Relaxed structures from a DFT study of the bcc Mo(110) / 12.5 F atoms per nm² / bcc Mo(110) junction

They can include metastable forms and reference structures, such as a clean host or a free molecule. Learned potentials proposed many of the starting structures, and made any amorphous part.

The stack (F7Mo79), relaxed in r2SCAN under constraints:
86
Lattice="7.7178 0 0 2.5726 7.2764 0 0 0 36" pbc="T T F"
Mo 3.859 0 6.5
Mo 1.286 0.91 6.5
Mo 6.432 1.819 6.5
Mo 3.859 2.729 6.5
Mo 1.286 3.638 6.5
Mo 6.432 4.548 6.5
Mo 3.859 5.457 6.5
Mo 9.004 6.367 6.5
Mo 0 0 8.728
Mo 5.145 0.91 8.728
Mo 2.573 1.819 8.728
Mo 7.718 2.729 8.728
Mo 5.145 3.638 8.728
Mo 2.573 4.548 8.728
Mo 7.718 5.457 8.728
Mo 5.145 6.367 8.728
Mo 3.859 0.001 10.949
Mo 6.43 1.824 10.95
Mo 1.284 0.908 10.955
Mo 3.857 2.732 10.959
Mo 1.286 3.64 10.957
Mo 6.435 4.544 10.958
Mo 3.863 5.455 10.958
Mo 9.004 6.367 10.959
Mo 5.142 0.909 13.183
Mo 2.575 1.828 13.181
Mo 7.717 2.721 13.204
Mo 5.147 3.636 13.222
Mo 2.57 4.551 13.214
Mo 7.712 5.45 13.192
Mo 5.144 6.372 13.178
Mo 10.288 7.273 13.195
Mo 3.906 0.017 15.246
Mo 1.298 0.889 15.348
Mo 1.288 3.617 15.273
Mo 3.887 5.484 15.321
Mo 6.46 1.753 15.361
Mo 3.878 2.742 15.36
Mo 6.398 4.545 15.355
Mo 8.92 6.418 15.374
F 1.475 2.291 17.133
F 8.859 4.941 17.12
F 6.678 3.018 17.192
F 3.623 4.212 17.223
F 3.908 6.868 17.211
F 4.101 1.79 17.503
F 6.128 5.348 17.548
Mo 7.787 5.594 18.947
Mo 5.234 0.784 19.001
Mo 7.756 2.606 19.022
Mo 7.716 0.033 19.092
Mo 2.533 1.791 19.07
Mo 2.582 4.653 19.058
Mo 5.153 6.412 19.093
Mo 1.298 3.67 21.134
Mo 3.893 0.017 21.16
Mo 1.296 0.929 21.231
Mo 6.43 1.858 21.167
Mo 3.856 2.741 21.155
Mo 6.484 4.568 21.152
Mo 3.914 5.46 21.161
Mo 9.046 6.39 21.233
Mo 0.024 0.015 23.418
Mo 5.167 0.932 23.419
Mo 2.607 1.847 23.394
Mo 7.737 2.745 23.414
Mo 5.169 3.661 23.403
Mo 2.592 4.557 23.417
Mo 7.731 5.468 23.394
Mo 5.168 6.384 23.42
Mo 3.882 0.018 25.637
Mo 1.31 0.927 25.637
Mo 6.455 1.837 25.637
Mo 3.882 2.746 25.637
Mo 1.31 3.656 25.637
Mo 6.455 4.565 25.637
Mo 3.882 5.475 25.637
Mo 9.027 6.384 25.637
Mo 0.023 0.018 27.865
Mo 5.169 0.927 27.865
Mo 2.596 1.837 27.865
Mo 7.741 2.746 27.865
Mo 5.169 3.656 27.865
Mo 2.596 4.565 27.865
Mo 7.741 5.475 27.865
Mo 5.169 6.384 27.865

The stack (F7Mo80), relaxed in r2SCAN under constraints:
87
Lattice="7.7178 0 0 2.5726 7.2764 0 0 0 36" pbc="T T F"
Mo 3.859 0 6.5
Mo 1.286 0.91 6.5
Mo 6.432 1.819 6.5
Mo 3.859 2.729 6.5
Mo 1.286 3.638 6.5
Mo 6.432 4.548 6.5
Mo 3.859 5.457 6.5
Mo 9.004 6.367 6.5
Mo 0 0 8.728
Mo 5.145 0.91 8.728
Mo 2.573 1.819 8.728
Mo 7.718 2.729 8.728
Mo 5.145 3.638 8.728
Mo 2.573 4.548 8.728
Mo 7.718 5.457 8.728
Mo 5.145 6.367 8.728
Mo 9 3.632 10.946
Mo 9.005 6.372 10.948
Mo 1.287 0.913 10.954
Mo 6.426 1.819 10.961
Mo 3.861 2.728 10.961
Mo 6.433 4.553 10.951
Mo 3.862 5.453 10.951
Mo 6.431 7.276 10.959
Mo 7.71 0.003 13.18
Mo 5.146 0.91 13.227
Mo 2.586 1.8 13.205
Mo 7.721 2.728 13.184
Mo 5.151 3.621 13.218
Mo 2.569 4.559 13.164
Mo 7.717 5.466 13.182
Mo 5.146 6.37 13.194
Mo 1.245 0.909 15.329
Mo 3.859 2.79 15.303
Mo 1.32 3.63 15.282
Mo 6.455 4.617 15.318
Mo 3.782 5.417 15.31
Mo 9.042 6.307 15.303
Mo 6.553 1.828 15.398
Mo 6.35 7.169 15.409
F 4.789 1.467 16.832
F 2.415 0.652 17.212
F 6.434 3.398 17.173
F 7.59 1.245 17.279
F 3.928 4.243 17.276
F 6.405 5.924 17.298
F 1.555 3.181 17.599
Mo 2.463 4.864 18.974
Mo 7.624 0.064 19.112
Mo 7.494 2.879 19.051
Mo 5.095 6.626 19.118
Mo 5.03 1.113 19.231
Mo 2.455 1.926 19.172
Mo 5.055 3.775 19.163
Mo 7.638 5.643 19.15
Mo 8.898 3.814 21.235
Mo 3.753 5.631 21.25
Mo 3.762 0.156 21.289
Mo 1.176 1.092 21.254
Mo 6.334 1.989 21.286
Mo 3.734 2.921 21.26
Mo 6.329 4.714 21.262
Mo 8.912 6.522 21.29
Mo 7.612 0.165 23.512
Mo 5.044 1.088 23.518
Mo 2.465 1.989 23.5
Mo 7.622 2.903 23.501
Mo 5.04 3.807 23.503
Mo 2.471 4.72 23.501
Mo 7.612 5.627 23.511
Mo 5.04 6.537 23.505
Mo 3.755 0.172 25.733
Mo 1.182 1.082 25.733
Mo 6.328 1.992 25.733
Mo 3.755 2.901 25.733
Mo 8.9 3.811 25.733
Mo 6.328 4.72 25.733
Mo 3.755 5.63 25.733
Mo 8.9 6.539 25.733
Mo 7.614 0.172 27.961
Mo 5.041 1.082 27.961
Mo 2.469 1.992 27.961
Mo 7.614 2.901 27.961
Mo 5.041 3.811 27.961
Mo 2.469 4.72 27.961
Mo 7.614 5.63 27.961
Mo 5.041 6.539 27.961

One of the parted halves (F4Mo38), relaxed in r2SCAN with the first 16 atoms held:
42
Lattice="7.7178 0 0 2.5726 7.2764 0 0 0 36" pbc="T T F"
Mo 1.579 0.548 24.61
Mo 6.724 1.458 24.61
Mo 4.151 2.367 24.61
Mo 1.579 3.277 24.61
Mo 6.724 4.186 24.61
Mo 4.151 5.096 24.61
Mo 9.296 6.006 24.61
Mo 6.724 6.915 24.61
Mo 5.438 0.548 26.838
Mo 2.865 1.458 26.838
Mo 8.01 2.367 26.838
Mo 5.438 3.277 26.838
Mo 2.865 4.186 26.838
Mo 8.01 5.096 26.838
Mo 5.438 6.006 26.838
Mo 2.865 6.915 26.838
F 0.862 1.197 16.469
F 3.993 5.982 16.616
F 4.793 1.863 16.663
F 8.702 3.874 16.656
Mo 2.787 7.111 17.941
Mo 7.951 2.423 17.976
Mo 5.493 3.25 18.04
Mo 5.484 5.804 18.015
Mo 5.499 0.446 18.052
Mo 7.98 5.184 18.062
Mo 1.547 0.548 20.08
Mo 4.153 5.084 20.099
Mo 6.688 1.438 20.178
Mo 4.16 2.397 20.179
Mo 1.563 3.231 20.158
Mo 6.756 4.199 20.195
Mo 9.305 5.955 20.177
Mo 6.694 6.94 20.167
Mo 5.441 0.549 22.394
Mo 2.859 1.456 22.394
Mo 8.026 2.364 22.375
Mo 5.426 3.28 22.385
Mo 2.871 4.185 22.397
Mo 8.009 5.101 22.387
Mo 5.427 6.01 22.373
Mo 2.871 6.913 22.372

One of the parted halves (F4Mo38), relaxed in r2SCAN with the first 16 atoms held:
42
Lattice="7.7178 0 0 2.5726 7.2764 0 0 0 36" pbc="T T F"
Mo 3.859 0 6.5
Mo 1.286 0.91 6.5
Mo 6.432 1.819 6.5
Mo 3.859 2.729 6.5
Mo 1.286 3.638 6.5
Mo 6.432 4.548 6.5
Mo 3.859 5.457 6.5
Mo 9.004 6.367 6.5
Mo 0 0 8.728
Mo 5.145 0.91 8.728
Mo 2.573 1.819 8.728
Mo 7.718 2.729 8.728
Mo 5.145 3.638 8.728
Mo 2.573 4.548 8.728
Mo 7.718 5.457 8.728
Mo 5.145 6.367 8.728
Mo 6.435 1.819 10.944
Mo 3.853 2.727 10.944
Mo 3.865 5.455 10.941
Mo 3.849 0.005 10.965
Mo 1.293 0.908 10.966
Mo 1.302 3.635 10.963
Mo 6.421 4.551 10.953
Mo 9.004 6.372 10.951
Mo 7.751 5.47 13.143
Mo 5.116 0.934 13.172
Mo 7.683 2.71 13.161
Mo 5.154 3.668 13.16
Mo 2.558 4.502 13.181
Mo 5.148 6.356 13.239
Mo 2.582 7.227 13.161
Mo 2.542 1.819 13.258
Mo 6.494 1.717 15.287
Mo 6.488 4.521 15.299
Mo 8.976 6.454 15.277
Mo 6.478 7.075 15.324
Mo 1.21 1.106 15.398
Mo 8.948 3.696 15.362
F 5.792 3.135 16.677
F 1.977 5.145 16.686
F 4.987 7.253 16.724
F 1.86 2.469 16.869

One of the parted halves (F3Mo38), relaxed in r2SCAN with the first 16 atoms held:
41
Lattice="7.7178 0 0 2.5726 7.2764 0 0 0 36" pbc="T T F"
Mo 1.579 0.548 24.61
Mo 6.724 1.458 24.61
Mo 4.151 2.367 24.61
Mo 1.579 3.277 24.61
Mo 6.724 4.186 24.61
Mo 4.151 5.096 24.61
Mo 9.296 6.006 24.61
Mo 6.724 6.915 24.61
Mo 5.438 0.548 26.838
Mo 2.865 1.458 26.838
Mo 8.01 2.367 26.838
Mo 5.438 3.277 26.838
Mo 2.865 4.186 26.838
Mo 8.01 5.096 26.838
Mo 5.438 6.006 26.838
Mo 2.865 6.915 26.838
F 4.151 6.46 16.547
F 4.779 1.893 16.655
F 8.671 3.754 16.656
Mo 5.513 0.45 18.023
Mo 7.956 2.393 18.045
Mo 5.492 3.253 18.045
Mo 7.935 5.196 18.024
Mo 5.498 5.832 18.008
Mo 2.805 7.09 18.009
Mo 1.566 0.563 20.104
Mo 4.164 5.083 20.104
Mo 9.323 5.987 20.149
Mo 6.697 6.935 20.149
Mo 6.683 1.445 20.194
Mo 4.164 2.405 20.168
Mo 1.566 3.241 20.168
Mo 6.765 4.201 20.194
Mo 5.444 0.548 22.385
Mo 2.859 1.454 22.391
Mo 8.025 2.366 22.384
Mo 5.423 3.279 22.384
Mo 2.872 4.191 22.391
Mo 8.004 5.096 22.385
Mo 5.432 6.012 22.373
Mo 2.871 6.91 22.374

One of the parted halves (F3Mo38), relaxed in r2SCAN with the first 16 atoms held:
41
Lattice="7.7178 0 0 2.5726 7.2764 0 0 0 36" pbc="T T F"
Mo 3.859 0 6.5
Mo 1.286 0.91 6.5
Mo 6.432 1.819 6.5
Mo 3.859 2.729 6.5
Mo 1.286 3.638 6.5
Mo 6.432 4.548 6.5
Mo 3.859 5.457 6.5
Mo 9.004 6.367 6.5
Mo 0 0 8.728
Mo 5.145 0.91 8.728
Mo 2.573 1.819 8.728
Mo 7.718 2.729 8.728
Mo 5.145 3.638 8.728
Mo 2.573 4.548 8.728
Mo 7.718 5.457 8.728
Mo 5.145 6.367 8.728
Mo 3.853 2.725 10.947
Mo 3.865 5.461 10.947
Mo 3.853 0.005 10.964
Mo 1.292 0.904 10.964
Mo 6.438 1.819 10.954
Mo 1.301 3.636 10.954
Mo 6.417 4.55 10.953
Mo 8.998 6.367 10.954
Mo 7.677 2.715 13.144
Mo 7.759 5.471 13.144
Mo 5.118 0.928 13.189
Mo 2.56 1.833 13.234
Mo 5.158 3.675 13.17
Mo 2.56 4.511 13.17
Mo 5.157 6.352 13.235
Mo 2.599 7.257 13.189
Mo 1.227 1.084 15.329
Mo 6.508 1.719 15.314
Mo 8.95 3.662 15.294
Mo 6.487 4.522 15.293
Mo 8.929 6.465 15.314
Mo 6.492 7.102 15.33
F 5.774 3.161 16.684
F 1.942 5.023 16.686
F 2.576 0.46 16.791

One of the parted halves (F4Mo38), relaxed in r2SCAN with the first 16 atoms held:
42
Lattice="7.7178 0 0 2.5726 7.2764 0 0 0 36" pbc="T T F"
Mo 1.579 0.548 24.61
Mo 6.724 1.458 24.61
Mo 4.151 2.367 24.61
Mo 1.579 3.277 24.61
Mo 6.724 4.186 24.61
Mo 4.151 5.096 24.61
Mo 9.296 6.006 24.61
Mo 6.724 6.915 24.61
Mo 5.438 0.548 26.838
Mo 2.865 1.458 26.838
Mo 8.01 2.367 26.838
Mo 5.438 3.277 26.838
Mo 2.865 4.186 26.838
Mo 8.01 5.096 26.838
Mo 5.438 6.006 26.838
Mo 2.865 6.915 26.838
F 0.883 1.195 16.477
F 3.99 5.974 16.618
F 4.801 1.863 16.659
F 8.702 3.872 16.653
Mo 2.789 7.111 17.941
Mo 7.957 2.423 17.977
Mo 5.494 3.249 18.039
Mo 5.485 5.801 18.015
Mo 5.503 0.446 18.05
Mo 7.983 5.183 18.06
Mo 1.549 0.547 20.08
Mo 4.154 5.083 20.099
Mo 6.69 1.438 20.177
Mo 4.161 2.397 20.177
Mo 1.565 3.23 20.158
Mo 6.757 4.198 20.194
Mo 9.306 5.955 20.177
Mo 6.695 6.939 20.166
Mo 5.441 0.548 22.394
Mo 2.859 1.455 22.394
Mo 8.026 2.364 22.375
Mo 5.427 3.279 22.384
Mo 2.872 4.184 22.397
Mo 8.01 5.101 22.387
Mo 5.428 6.01 22.372
Mo 2.871 6.913 22.372

One of the parted halves (F4Mo38), relaxed in r2SCAN with the first 16 atoms held:
42
Lattice="7.7178 0 0 2.5726 7.2764 0 0 0 36" pbc="T T F"
Mo 3.859 0 6.5
Mo 1.286 0.91 6.5
Mo 6.432 1.819 6.5
Mo 3.859 2.729 6.5
Mo 1.286 3.638 6.5
Mo 6.432 4.548 6.5
Mo 3.859 5.457 6.5
Mo 9.004 6.367 6.5
Mo 0 0 8.728
Mo 5.145 0.91 8.728
Mo 2.573 1.819 8.728
Mo 7.718 2.729 8.728
Mo 5.145 3.638 8.728
Mo 2.573 4.548 8.728
Mo 7.718 5.457 8.728
Mo 5.145 6.367 8.728
Mo 1.311 3.636 10.943
Mo 3.865 5.469 10.945
Mo 3.853 0.008 10.956
Mo 1.29 0.908 10.969
Mo 6.441 1.82 10.955
Mo 3.856 2.722 10.951
Mo 6.419 4.549 10.959
Mo 8.996 6.365 10.954
Mo 7.682 2.711 13.147
Mo 7.746 5.458 13.118
Mo 5.138 0.923 13.204
Mo 2.58 1.845 13.224
Mo 5.157 3.671 13.175
Mo 2.562 4.53 13.176
Mo 5.16 6.361 13.226
Mo 2.597 7.25 13.207
Mo 1.251 1.109 15.332
Mo 6.494 1.796 15.264
Mo 8.983 3.633 15.281
Mo 6.503 4.547 15.302
Mo 6.512 7.112 15.327
Mo 8.88 6.415 15.406
F 5.79 3.214 16.691
F 1.879 4.924 16.749
F 7.342 0.41 16.795
F 2.614 0.455 16.787

One of the parted halves (F3Mo38), relaxed in r2SCAN with the first 16 atoms held:
41
Lattice="7.7178 0 0 2.5726 7.2764 0 0 0 36" pbc="T T F"
Mo 1.579 0.548 24.61
Mo 6.724 1.458 24.61
Mo 4.151 2.367 24.61
Mo 1.579 3.277 24.61
Mo 6.724 4.186 24.61
Mo 4.151 5.096 24.61
Mo 9.296 6.006 24.61
Mo 6.724 6.915 24.61
Mo 5.438 0.548 26.838
Mo 2.865 1.458 26.838
Mo 8.01 2.367 26.838
Mo 5.438 3.277 26.838
Mo 2.865 4.186 26.838
Mo 8.01 5.096 26.838
Mo 5.438 6.006 26.838
Mo 2.865 6.915 26.838
F 4.151 6.46 16.546
F 4.776 1.892 16.655
F 8.672 3.753 16.656
Mo 5.513 0.449 18.024
Mo 7.955 2.392 18.044
Mo 5.492 3.252 18.044
Mo 7.935 5.196 18.024
Mo 5.497 5.831 18.009
Mo 2.805 7.09 18.009
Mo 1.566 0.563 20.104
Mo 4.164 5.082 20.104
Mo 9.323 5.986 20.149
Mo 6.697 6.935 20.149
Mo 6.683 1.445 20.194
Mo 4.164 2.404 20.168
Mo 1.566 3.241 20.168
Mo 6.765 4.2 20.194
Mo 5.444 0.548 22.385
Mo 2.858 1.454 22.391
Mo 8.025 2.365 22.384
Mo 5.423 3.279 22.385
Mo 2.872 4.19 22.391
Mo 8.004 5.096 22.385
Mo 5.432 6.011 22.373
Mo 2.871 6.91 22.374
